Relaxed structures from a DFT study of these cases:
- Sn in place of one Si atom in the top plane of the Si-terminated MnP-type RhSi(011) surface; axes b < a < c
- Sn in place of one Si atom 1.4 Å below the Si-terminated MnP-type RhSi(011) surface; axes b < a < c
- Sn in place of one Si atom 2.6 Å below the Si-terminated MnP-type RhSi(011) surface; axes b < a < c
- Sn in place of one Si atom 4.2 Å below the Si-terminated MnP-type RhSi(011) surface; axes b < a < c

They can include metastable forms, forms that only their symmetry keeps from distorting, and reference structures, such as a clean host or a free molecule. Many lattices were held, and may come from another functional. Learned potentials proposed many of the starting structures, and made any amorphous part.

A slab (32 Rh, 31 Si and 1 Sn atoms), relaxed in rev-vdW-DF2 with the first 20 atoms held:
64
Lattice="9.0261 0 0 -2.1576 8.7645 0 0 0 23.6" pbc="T T F"
Si 0.008 1.305 5.5
Si 6.682 4.062 5.5
Si 3.442 5.688 5.5
Si 1.09 8.444 5.5
Rh -0.078 3.615 6.226
Rh 4.418 3.594 6.226
Rh -1.174 7.976 6.226
Rh 3.356 7.998 6.226
Rh 2.271 1.739 6.491
Rh 6.801 1.761 6.491
Rh 1.209 6.143 6.491
Rh 5.705 6.121 6.491
Si 4.537 1.292 7.217
Si 2.185 4.05 7.217
Si -1.054 5.675 7.217
Si 5.619 8.432 7.217
Si 1.077 0.468 8.293
Si 7.751 3.225 8.293
Si 4.511 4.85 8.293
Si 2.159 7.607 8.293
Rh 5.5 2.734 9.054
Rh 1.017 2.77 9.055
Rh -0.09 7.113 9.058
Rh 4.455 7.151 9.058
Rh 3.343 0.877 9.276
Rh 7.898 0.925 9.277
Rh 2.308 5.304 9.283
Rh 6.783 5.259 9.287
Si 5.635 0.45 9.987
Si 3.263 3.186 10.003
Si 0.044 4.827 9.998
Si 6.701 7.578 10.004
Si -0.203 2.386 11.107
Si 5.579 4.025 11.099
Si 3.223 6.77 11.1
Si -0.016 8.401 11.1
Rh 2.063 1.947 11.838
Rh 6.544 1.92 11.807
Rh 0.956 6.3 11.813
Rh 5.488 6.339 11.822
Rh 4.398 0.065 11.995
Rh 8.945 0.098 12.027
Rh 7.843 4.441 12.017
Rh 3.346 4.479 12.024
Si 4.315 2.372 12.782
Si 1.1 3.989 12.819
Si -1.262 6.762 12.772
Si 4.508 8.401 12.792
Si 6.743 3.161 13.931
Si 4.337 5.835 13.948
Si 1.205 7.523 13.948
Si 0.937 1.499 14
Rh 3.277 1.042 14.51
Rh 2.066 5.374 14.527
Rh 6.687 5.496 14.524
Rh 7.676 0.976 14.553
Rh -0.119 3.558 14.77
Rh 4.537 3.586 14.763
Rh 3.422 7.922 14.842
Rh -1.065 7.971 14.79
Si 5.474 1.484 15.339
Si -0.113 5.86 15.339
Si 5.694 7.49 15.319
Sn 2.206 3.068 16.017

A slab (32 Rh, 31 Si and 1 Sn atoms), relaxed in rev-vdW-DF2 with the first 20 atoms held:
64
Lattice="9.0261 0 0 -2.1576 8.7645 0 0 0 23.6" pbc="T T F"
Si 0.008 1.305 5.5
Si 6.682 4.062 5.5
Si 3.442 5.688 5.5
Si 1.09 8.444 5.5
Rh -0.078 3.615 6.226
Rh 4.418 3.594 6.226
Rh -1.174 7.976 6.226
Rh 3.356 7.998 6.226
Rh 2.271 1.739 6.491
Rh 6.801 1.761 6.491
Rh 1.209 6.143 6.491
Rh 5.705 6.121 6.491
Si 4.537 1.292 7.217
Si 2.185 4.05 7.217
Si -1.054 5.675 7.217
Si 5.619 8.432 7.217
Si 1.077 0.468 8.293
Si 7.751 3.225 8.293
Si 4.511 4.85 8.293
Si 2.159 7.607 8.293
Rh 5.498 2.735 9.037
Rh 4.46 7.153 9.049
Rh 1.015 2.772 9.053
Rh -0.093 7.125 9.07
Rh 3.344 0.878 9.288
Rh 7.903 0.925 9.269
Rh 2.314 5.304 9.269
Rh 6.783 5.264 9.284
Si 5.64 0.445 9.981
Si 3.249 3.175 10.024
Si 0.043 4.829 9.961
Si 6.696 7.586 10.024
Si -0.161 2.358 11.132
Si 5.582 4.012 11.079
Si 3.255 6.768 11.101
Si -0.018 8.448 11.134
Rh 6.587 1.9 11.782
Rh 0.967 6.315 11.753
Rh 5.506 6.329 11.832
Rh 2.111 1.997 11.933
Rh 4.412 0.063 12.004
Rh 8.959 0.101 12.014
Rh 3.391 4.471 12.025
Rh 7.82 4.461 11.983
Si 1.021 4.071 12.659
Si 4.402 2.328 12.753
Si -1.256 6.784 12.793
Si 4.544 8.404 12.811
Si 6.804 3.08 13.921
Si 1.212 7.469 13.904
Si 4.393 5.781 13.964
Si 2.247 2.943 14.395
Rh 2.097 5.323 14.453
Rh 6.732 5.415 14.513
Rh 3.336 0.946 14.604
Rh 7.675 0.976 14.702
Rh 4.557 3.495 14.748
Rh -0.044 3.5 14.768
Rh 3.455 7.851 14.819
Rh -0.965 7.821 14.915
Si 5.742 7.428 15.269
Si 5.484 1.415 15.424
Si -0.045 5.742 15.382
Sn 0.912 1.37 16.154

A slab (32 Rh, 31 Si and 1 Sn atoms), relaxed in rev-vdW-DF2 with the first 20 atoms held:
64
Lattice="9.0261 0 0 -2.1576 8.7645 0 0 0 23.6" pbc="T T F"
Si 0.008 1.305 5.5
Si 6.682 4.062 5.5
Si 3.442 5.688 5.5
Si 1.09 8.444 5.5
Rh -0.078 3.615 6.226
Rh 4.418 3.594 6.226
Rh -1.174 7.976 6.226
Rh 3.356 7.998 6.226
Rh 2.271 1.739 6.491
Rh 6.801 1.761 6.491
Rh 1.209 6.143 6.491
Rh 5.705 6.121 6.491
Si 4.537 1.292 7.217
Si 2.185 4.05 7.217
Si -1.054 5.675 7.217
Si 5.619 8.432 7.217
Si 1.077 0.468 8.293
Si 7.751 3.225 8.293
Si 4.511 4.85 8.293
Si 2.159 7.607 8.293
Rh 1.003 2.781 9.023
Rh 5.505 2.73 9.07
Rh -0.091 7.109 9.061
Rh 4.454 7.156 9.05
Rh 3.353 0.87 9.276
Rh 7.893 0.923 9.277
Rh 2.296 5.315 9.255
Rh 6.781 5.256 9.273
Si 5.632 0.45 10.026
Si 3.264 3.187 9.974
Si 0.035 4.832 10.027
Si 6.706 7.567 10.014
Si -0.222 2.372 11.09
Si 5.619 4.005 11.106
Si 3.255 6.759 11.095
Si 0.017 8.364 11.122
Rh 2.002 1.941 11.706
Rh 6.618 1.87 11.846
Rh 5.531 6.294 11.842
Rh 3.304 4.545 11.939
Rh 0.963 6.27 11.857
Rh 8.981 0.048 12.042
Rh 7.865 4.403 12.068
Rh 2.286 8.714 12.055
Si 1.125 3.958 12.808
Si -1.241 6.721 12.836
Si 4.574 8.337 12.82
Sn 4.257 2.369 12.988
Si 1.125 1.34 13.975
Si 4.468 5.626 13.997
Si 1.298 7.454 14.037
Si 6.887 3.049 14.064
Rh 7.813 0.871 14.599
Rh 2.216 5.23 14.608
Rh 6.816 5.351 14.655
Rh 0.118 3.421 14.851
Rh 3.536 7.807 14.853
Rh -0.972 7.856 14.892
Rh 3.37 0.922 14.992
Rh 4.676 3.489 15.258
Si 5.781 7.354 15.343
Si 0.01 5.744 15.368
Si 5.661 1.335 15.536
Si 2.358 2.999 15.525

A slab (32 Rh, 31 Si and 1 Sn atoms), relaxed in rev-vdW-DF2 with the first 20 atoms held:
64
Lattice="9.0261 0 0 -2.1576 8.7645 0 0 0 23.6" pbc="T T F"
Si 0.008 1.305 5.5
Si 6.682 4.062 5.5
Si 3.442 5.688 5.5
Si 1.09 8.444 5.5
Rh -0.078 3.615 6.226
Rh 4.418 3.594 6.226
Rh -1.174 7.976 6.226
Rh 3.356 7.998 6.226
Rh 2.271 1.739 6.491
Rh 6.801 1.761 6.491
Rh 1.209 6.143 6.491
Rh 5.705 6.121 6.491
Si 4.537 1.292 7.217
Si 2.185 4.05 7.217
Si -1.054 5.675 7.217
Si 5.619 8.432 7.217
Si 1.077 0.468 8.293
Si 7.751 3.225 8.293
Si 4.511 4.85 8.293
Si 2.159 7.607 8.293
Rh 5.467 2.709 8.877
Rh 0.994 2.765 9.069
Rh -0.085 7.115 9.069
Rh 4.452 7.154 9.088
Rh 6.778 5.306 9.175
Rh 3.348 0.863 9.296
Rh 7.891 0.925 9.302
Rh 2.3 5.288 9.292
Si 3.233 3.168 10.036
Si 5.645 0.479 10.077
Si -0.002 4.818 10.088
Si 6.721 7.58 10.055
Sn 5.744 3.899 11.141
Si 3.292 6.703 11.144
Si -0.108 2.297 11.169
Si 0.08 8.325 11.151
Rh 2.158 1.87 11.904
Rh 1.045 6.239 11.893
Rh 5.56 6.35 11.935
Rh 0.043 0.003 12.131
Rh 6.739 1.717 12.062
Rh 3.377 4.416 12.132
Rh 2.337 8.746 12.113
Rh -0.957 4.327 12.259
Si 4.388 2.254 12.934
Si 1.23 3.898 12.946
Si -1.155 6.683 12.889
Si 4.6 8.277 12.947
Si 1.071 1.298 14.062
Si 6.931 3.017 14.125
Si 4.491 5.68 14.061
Si 1.343 7.389 14.054
Rh 7.838 0.82 14.738
Rh 3.413 0.932 14.722
Rh 2.25 5.201 14.744
Rh 6.836 5.338 14.684
Rh -0.928 7.818 14.946
Rh 0.131 3.391 14.979
Rh 4.66 3.435 14.954
Rh 3.549 7.771 14.984
Si 0.044 5.722 15.437
Si 5.64 1.334 15.479
Si 2.391 2.937 15.487
Si 5.826 7.329 15.464
